Relaxed surfaces of Co11Ni2In (P4/nmm)

Miller indices refer to the conventional cell with roughly a = 3.5 Å, c = 26.9 Å. A slab's termination, or an adsorbate's site, needn't be the most stable one. Unless it was free, the lattice is the bulk crystal's, which may come from another functional.

A (001) slab (22 Co, 2 In and 4 Ni atoms, net moment 42.7 μB), relaxed in r2SCAN:
28
Lattice="3.4941 0 0 0 3.4941 0 0 0 39.455" pbc="T T F"
In 1.747 0 7.18
Ni 0 0 9.188
Ni 1.747 1.747 9.188
Co 1.747 0 10.907
Co 0 1.747 10.866
Co 0 0 12.656
Co 1.747 1.747 12.656
Co 1.747 0 14.426
Co 0 1.747 14.417
Co 0 0 16.191
Co 1.747 1.747 16.191
Co 1.747 0 17.961
Co 0 1.747 17.957
Co 0 0 19.728
Co 1.747 1.747 19.728
Co 1.747 0 21.498
Co 0 1.747 21.494
Co 0 0 23.264
Co 1.747 1.747 23.264
Co 1.747 0 25.038
Co 0 1.747 25.029
Co 0 0 26.799
Co 1.747 1.747 26.799
Co 0 1.747 28.548
Co 1.747 0 28.589
Ni 0 0 30.267
Ni 1.747 1.747 30.267
In 0 1.747 32.275

A (101) slab (66 Co, 6 In and 12 Ni atoms, net moment 129.9 μB), relaxed in r2SCAN with the first 34 atoms held:
84
Lattice="3.4941 0 0 0 27.5238 0 0 0 25.6788" pbc="T T F"
Co 0 4.596 10.913
Co 1.747 17.875 10.852
Co 1.747 6.347 11.137
Co 0 19.625 11.076
Co 1.747 21.375 11.3
Co 0 8.096 11.361
Co 0 23.13 11.524
Ni 1.747 9.782 11.577
Co 1.747 24.883 11.749
Co 0 26.637 11.973
In 0 13.959 12.112
Co 1.747 0.866 12.197
Co 0 2.62 12.422
Ni 1.747 15.967 12.369
Co 1.747 4.374 12.646
Co 0 17.658 12.585
Co 1.747 19.403 12.808
Co 0 6.125 12.87
Co 0 21.154 13.033
Co 1.747 7.87 13.094
Ni 0 9.561 13.31
Co 1.747 22.908 13.257
Co 0 24.662 13.481
In 1.747 11.569 13.567
Co 1.747 26.415 13.706
Co 0 0.644 13.93
Ni 0 15.745 14.102
Co 1.747 2.398 14.155
Co 1.747 17.431 14.317
Co 0 4.152 14.379
Co 0 19.181 14.541
Co 1.747 5.903 14.603
Co 0 7.653 14.827
Co 1.747 20.932 14.765
Ni 0 16.596 7.323
Co 1.747 18.306 7.482
Co 0 20.058 7.656
Co 1.747 21.813 7.863
Co 0 23.571 8.088
Co 1.747 25.325 8.314
Co 0 27.077 8.539
Co 1.747 1.306 8.764
In 0 14.322 8.804
Co 0 3.061 8.99
Ni 1.747 16.352 8.957
Co 0 18.093 9.12
Co 1.747 4.813 9.218
Co 1.747 19.856 9.344
Co 0 6.55 9.452
Co 0 21.605 9.553
Co 1.747 8.273 9.672
Co 1.747 23.355 9.776
Ni 0 9.937 9.873
In 1.747 11.91 9.946
Co 0 25.108 10.001
Co 1.747 26.862 10.226
Co 0 1.09 10.451
Co 1.747 2.841 10.677
Ni 0 16.194 10.68
Ni 1.747 9.333 14.999
Co 0 22.687 15.002
Co 1.747 24.438 15.228
Co 0 26.19 15.453
Co 1.747 0.42 15.678
In 0 13.618 15.733
Ni 1.747 15.591 15.806
Co 0 2.172 15.903
Co 0 17.255 16.007
Co 1.747 3.923 16.125
Co 1.747 18.978 16.227
Co 0 5.671 16.334
Co 0 20.715 16.46
Co 1.747 7.435 16.559
Ni 0 9.176 16.722
Co 1.747 22.467 16.688
In 1.747 11.206 16.875
Co 0 24.222 16.915
Co 1.747 25.975 17.14
Co 0 0.202 17.365
Co 1.747 1.957 17.591
Co 0 3.715 17.816
Co 1.747 5.47 18.023
Co 0 7.222 18.197
Ni 1.747 8.931 18.356

A (102) slab (88 Co, 8 In and 16 Ni atoms, net moment 172 μB), relaxed in r2SCAN with the first 74 atoms held:
112
Lattice="3.4941 0 0 0 28.1813 0 0 0 31.4111" pbc="T T F"
Co 0 18.734 11.414
Co 0 5.115 11.535
Co 1.747 26.015 11.474
In 0 12.984 11.745
Co 1.747 20.443 11.851
Co 0 27.728 11.913
Co 1.747 6.82 11.971
Ni 1.747 14.945 12.247
Co 0 22.157 12.29
Co 1.747 1.259 12.351
Ni 0 8.471 12.394
Co 0 16.596 12.67
Co 1.747 23.87 12.728
Co 0 2.973 12.79
In 1.747 10.432 12.896
Co 1.747 18.301 13.106
Co 1.747 4.682 13.227
Co 0 25.582 13.167
Co 0 20.01 13.544
Co 1.747 27.295 13.605
Co 0 6.391 13.665
Ni 0 14.512 13.94
Co 0 0.826 14.044
Co 1.747 21.724 13.983
Ni 1.747 8.038 14.086
Co 1.747 16.158 14.361
Co 0 23.436 14.421
Co 1.747 2.539 14.482
Co 0 17.867 14.799
Co 0 4.249 14.92
Co 1.747 25.149 14.859
In 0 12.117 15.13
Co 1.747 19.577 15.236
Co 0 26.861 15.298
Co 1.747 5.954 15.356
Ni 1.747 14.078 15.632
Co 1.747 0.393 15.736
Co 0 21.29 15.675
Ni 0 7.605 15.779
Co 0 15.729 16.055
Co 1.747 23.003 16.113
Co 0 2.106 16.175
In 1.747 9.566 16.281
Co 1.747 17.434 16.491
Co 1.747 3.816 16.612
Co 0 24.716 16.552
Co 0 19.144 16.929
Co 0 5.525 17.05
Co 1.747 26.428 16.99
Ni 0 13.645 17.325
Co 1.747 20.857 17.368
Co 0 28.141 17.429
Ni 1.747 7.171 17.471
Co 1.747 15.292 17.746
Co 0 22.57 17.806
Co 1.747 1.673 17.867
Co 0 17.001 18.184
Co 1.747 24.282 18.244
Co 0 3.383 18.305
In 0 11.251 18.515
Co 1.747 18.711 18.621
Co 1.747 5.087 18.741
Co 0 25.995 18.683
Ni 1.747 13.212 19.017
Co 0 20.424 19.06
Co 1.747 27.708 19.121
Ni 0 6.738 19.164
Co 0 14.863 19.44
Co 1.747 22.137 19.498
Co 0 1.24 19.56
In 1.747 8.7 19.666
Co 1.747 16.568 19.876
Co 0 23.849 19.937
Co 1.747 2.949 19.997
Ni 0 16.343 7.248
Co 1.747 17.951 7.677
Co 0 19.628 8.074
In 0 13.901 8.421
Co 1.747 21.321 8.494
Ni 1.747 15.827 8.861
Co 0 23.03 8.934
Co 0 17.492 9.282
Co 1.747 24.739 9.377
Co 1.747 19.203 9.733
Co 0 26.446 9.822
Co 0 20.9 10.151
Co 1.747 28.152 10.263
Ni 0 15.377 10.576
Co 1.747 22.603 10.584
Co 0 1.683 10.7
Co 1.747 17.018 10.974
Co 0 24.31 11.025
Co 1.747 3.397 11.136
Co 0 18.286 20.275
Co 0 4.665 20.437
Co 1.747 25.554 20.386
Co 1.747 20 20.711
Ni 1.747 6.306 20.835
Co 0 27.261 20.827
Co 0 21.712 21.148
Co 1.747 0.783 21.26
Co 1.747 23.419 21.589
Co 0 2.48 21.678
Co 0 25.125 22.034
Co 1.747 4.191 22.13
Co 1.747 26.834 22.477
Ni 0 5.856 22.551
Co 0 0.362 22.917
In 1.747 7.782 22.99
Co 1.747 2.055 23.337
Co 0 3.732 23.734
Ni 1.747 5.34 24.163

A (100) slab (66 Co, 6 In and 12 Ni atoms, net moment 130 μB), relaxed in r2SCAN with the first 28 atoms held:
84
Lattice="3.4941 0 0 0 27.3011 0 0 0 23.0752" pbc="T T F"
Co 0 0 10.664
Co 1.747 1.768 10.664
Co 0 3.536 10.664
Co 1.747 5.304 10.664
Co 0 7.069 10.664
Co 1.747 8.829 10.664
Ni 0 10.533 10.664
In 1.747 12.558 10.664
Ni 0 16.768 10.664
Co 1.747 18.468 10.664
Co 0 20.232 10.664
Co 1.747 21.997 10.664
Co 0 23.765 10.664
Co 1.747 25.533 10.664
Co 1.747 0 12.411
Co 0 1.768 12.411
Co 1.747 3.536 12.411
Co 0 5.304 12.411
Co 1.747 7.069 12.411
Co 0 8.833 12.411
Ni 1.747 10.533 12.411
In 0 14.744 12.411
Ni 1.747 16.768 12.411
Co 0 18.473 12.411
Co 1.747 20.232 12.411
Co 0 21.997 12.411
Co 1.747 23.765 12.411
Co 0 25.533 12.411
Co 0 0.003 7.201
Co 1.747 1.766 7.201
Co 0 3.531 7.198
Co 1.747 5.298 7.2
Co 0 7.054 7.213
Co 1.747 8.809 7.224
Ni 0 16.929 7.179
Co 1.747 18.569 7.222
Co 0 20.28 7.204
Co 1.747 22.02 7.196
Co 0 23.779 7.197
Co 1.747 25.541 7.2
Ni 0 10.548 7.26
In 1.747 12.568 7.393
In 0 14.805 8.8
Co 1.747 0.003 8.903
Co 0 1.766 8.904
Co 1.747 3.53 8.903
Co 0 5.295 8.905
Co 1.747 7.054 8.912
Co 0 8.808 8.91
Ni 1.747 10.502 8.942
Ni 1.747 16.805 8.892
Co 0 18.508 8.903
Co 1.747 20.27 8.919
Co 0 22.019 8.906
Co 1.747 23.776 8.903
Co 0 25.539 8.904
Ni 0 16.799 14.134
Co 0 -0.003 14.172
Co 1.747 1.762 14.172
Co 0 3.525 14.172
Co 1.747 5.282 14.17
Co 0 7.031 14.156
Co 1.747 8.794 14.173
Ni 0 10.496 14.183
Co 1.747 18.493 14.165
Co 0 20.247 14.163
Co 1.747 22.007 14.171
Co 0 23.771 14.172
Co 1.747 25.535 14.172
In 1.747 12.496 14.275
In 0 14.733 15.682
Ni 1.747 16.753 15.816
Co 1.747 -0.003 15.874
Co 0 1.76 15.875
Co 1.747 3.522 15.878
Co 0 5.281 15.879
Co 1.747 7.021 15.871
Co 0 8.732 15.853
Ni 1.747 10.372 15.896
Co 0 18.493 15.851
Co 1.747 20.247 15.863
Co 0 22.003 15.875
Co 1.747 23.77 15.877
Co 0 25.535 15.874

A (104) slab (88 Co, 8 In and 16 Ni atoms, net moment 174.4 μB), relaxed in r2SCAN with the first 43 atoms held:
112
Lattice="3.4941 0 0 0 30.6707 0 0 0 26.2731" pbc="T T F"
Ni 0 11.742 11.059
Co 1.747 15.621 11.082
Co 0 19.562 11.137
Co 1.747 23.506 11.193
Co 0 27.449 11.249
Co 1.747 0.72 11.304
Ni 0 4.599 11.328
In 0 9.143 11.691
Co 1.747 13.255 11.833
Co 0 17.192 11.886
Co 1.747 21.136 11.943
Co 0 25.079 11.999
Co 0 2.29 12.108
Co 1.747 29.023 12.055
In 1.747 6.401 12.25
Ni 1.747 10.946 12.614
Co 0 14.825 12.637
Co 1.747 18.766 12.692
Co 0 22.71 12.748
Co 1.747 26.653 12.804
Ni 1.747 3.803 12.883
Co 0 30.594 12.859
Co 0 12.463 13.39
Co 1.747 16.396 13.441
Co 0 20.34 13.498
Co 1.747 24.283 13.554
Co 0 28.227 13.61
Co 1.747 1.49 13.661
Ni 0 10.149 14.169
Co 1.747 14.029 14.192
Co 0 17.97 14.247
Co 1.747 21.913 14.303
Ni 0 3.007 14.438
Co 0 25.857 14.359
Co 1.747 29.798 14.414
In 0 7.551 14.801
Co 1.747 11.662 14.943
Co 0 15.6 14.997
Co 1.747 19.544 15.053
Co 0 23.487 15.109
Co 0 0.698 15.218
Co 1.747 27.431 15.165
In 1.747 4.809 15.36
Co 0 15.73 7.375
Co 1.747 19.675 7.374
Co 0 23.605 7.432
Co 0 0.795 7.54
Co 1.747 27.543 7.487
Co 1.747 4.616 7.593
Ni 0 13.37 7.988
Co 1.747 17.307 7.958
Co 0 21.239 8.014
Co 1.747 25.178 8.067
Co 0 29.107 8.119
Co 1.747 2.309 8.213
Ni 0 6.099 8.267
In 0 10.65 8.677
Co 1.747 14.847 8.704
Co 0 18.802 8.728
Co 1.747 22.742 8.792
Co 0 26.676 8.849
In 1.747 7.973 8.905
Co 1.747 30.593 8.906
Co 0 3.8 8.969
Ni 1.747 12.522 9.483
Co 0 16.429 9.562
Co 1.747 20.372 9.603
Co 0 24.31 9.659
Co 1.747 28.238 9.716
Co 0 1.481 9.778
Ni 1.747 5.39 9.787
Co 0 14.052 10.29
Co 1.747 17.996 10.325
Co 0 21.938 10.381
Co 1.747 25.876 10.438
Co 0 29.806 10.496
Co 1.747 3.068 10.563
Ni 1.747 9.369 15.718
Co 0 13.243 15.747
Co 1.747 17.183 15.81
Co 0 21.117 15.865
Co 1.747 25.056 15.922
Co 0 28.995 15.949
Ni 1.747 2.199 15.966
Co 0 10.868 16.512
Co 1.747 14.816 16.525
Co 0 18.748 16.584
Co 1.747 22.682 16.642
Co 0 26.622 16.701
Co 1.747 30.552 16.78
Ni 0 8.568 17.27
Co 1.747 12.484 17.338
Co 0 16.397 17.392
Ni 0 1.43 17.545
Co 1.747 20.316 17.454
Co 0 24.254 17.512
Co 1.747 28.183 17.547
In 0 5.928 17.984
Co 1.747 10.119 18.014
Co 0 13.992 18.099
Co 1.747 17.885 18.178
Co 0 21.812 18.236
Co 1.747 25.748 18.3
Co 0 29.738 18.257
In 1.747 3.25 18.4
Ni 1.747 7.8 18.543
Co 0 11.682 18.72
Co 1.747 15.524 18.753
Co 0 19.449 18.815
Co 1.747 23.378 18.868
Co 0 27.356 18.909
Ni 1.747 0.583 19.008
